Relaxed structures from a DFT study of the aqueous cleavage of the Si-H bond of Si(SiH3)F2-H (a cluster model of silicon) by HF2⁻; 3 further explicit waters

They can include metastable forms and fragments. Learned potentials proposed many of the starting structures.

The reactants' complex (4 F, 11 H, 3 O and 2 Si atoms, charge -1, singlet), relaxed in B3LYP-D4 in a continuum of water:
20
pbc="F F F"
F -0.13 2.17 1.935
Si -0.567 0.65 1.513
F -1.098 0.121 2.974
Si 1.332 -0.577 0.95
H -1.782 0.775 0.699
F -0.692 0.458 -2.577
F 0.236 1.54 -0.781
O 2.457 3.015 -0.658
O -1.405 -1.997 0.913
O -1.723 -1.914 -1.82
H 2.517 0.32 0.896
H 1.179 -1.252 -0.36
H 1.597 -1.608 1.989
H -0.249 0.971 -1.737
H 3.047 2.505 -0.082
H 1.642 2.463 -0.716
H -1.55 -1.99 -0.064
H -2.295 -1.984 1.295
H -1.331 -1.063 -2.127
H -1.185 -2.602 -2.24

The products' complex (4 F, 11 H, 3 O and 2 Si atoms, charge -1, singlet), relaxed in B3LYP-D4 in a continuum of water:
20
pbc="F F F"
F -1.944 1.033 -2.435
Si -1.221 1.398 -0.938
F 0.256 1.492 -1.673
Si -2.066 -0.529 0.102
H -0.128 -1.948 -2.362
F -1.986 2.851 -0.906
F -0.448 1.817 0.569
O 0.953 0.618 2.578
O 2.757 0.196 -1.084
O 2.04 -1.411 1.081
H -2.961 -0.128 1.224
H -2.844 -1.408 -0.81
H -0.962 -1.333 0.688
H 0.451 -1.614 -1.998
H 0.422 1.074 1.891
H 1.929 0.66 -1.294
H 1.299 -1.965 0.79
H 2.518 -0.394 -0.331
H 0.307 0.323 3.238
H 1.625 -0.733 1.67

An intermediate (4 F, 11 H, 3 O and 2 Si atoms, charge -1, singlet), relaxed in B3LYP-D4 in a continuum of water:
20
pbc="F F F"
F 2.482 -0.286 0.932
Si 0.937 0.249 1.56
F 0.36 -1.305 1.373
Si 0.677 1.845 -0.152
H 1.537 0.508 2.888
F -0.654 0.722 2.178
F -0.197 -0.949 -2.509
O 2.441 -1.449 -1.619
O -1.533 -1.659 -0.632
O -2.899 0.271 0.68
H 0.811 3.202 0.456
H 1.684 1.752 -1.242
H -0.676 1.789 -0.768
H -0.79 -1.226 -1.719
H 1.539 -1.252 -1.935
H 2.482 -1.051 -0.728
H -0.877 -1.807 0.077
H -2.108 -0.935 -0.261
H -2.146 0.511 1.263
H -3.072 1.07 0.157

An intermediate (4 F, 11 H, 3 O and 2 Si atoms, charge -1, singlet), relaxed in B3LYP-D4 in a continuum of water:
20
pbc="F F F"
F 0.171 -0.88 -2.053
Si 0.139 0.92 -2.012
F 0.158 2.663 -1.911
Si -1.572 0.884 -0.33
H 1.264 0.932 -3.005
F 1.43 0.859 -0.683
F -1.061 0.932 -3.268
O 0.351 -2.629 -0.109
O 0.126 0.101 3.072
O 1.604 -0.813 1.157
H -2.806 1.651 -0.709
H -1.185 1.503 0.987
H -2.101 -0.464 0.07
H -0.499 0.692 2.613
H 0.189 -2.033 -0.886
H -0.527 -2.817 0.26
H 0.604 0.674 3.693
H 1.052 -0.461 1.941
H 1.097 -1.616 0.75
H 1.567 -0.1 0.423
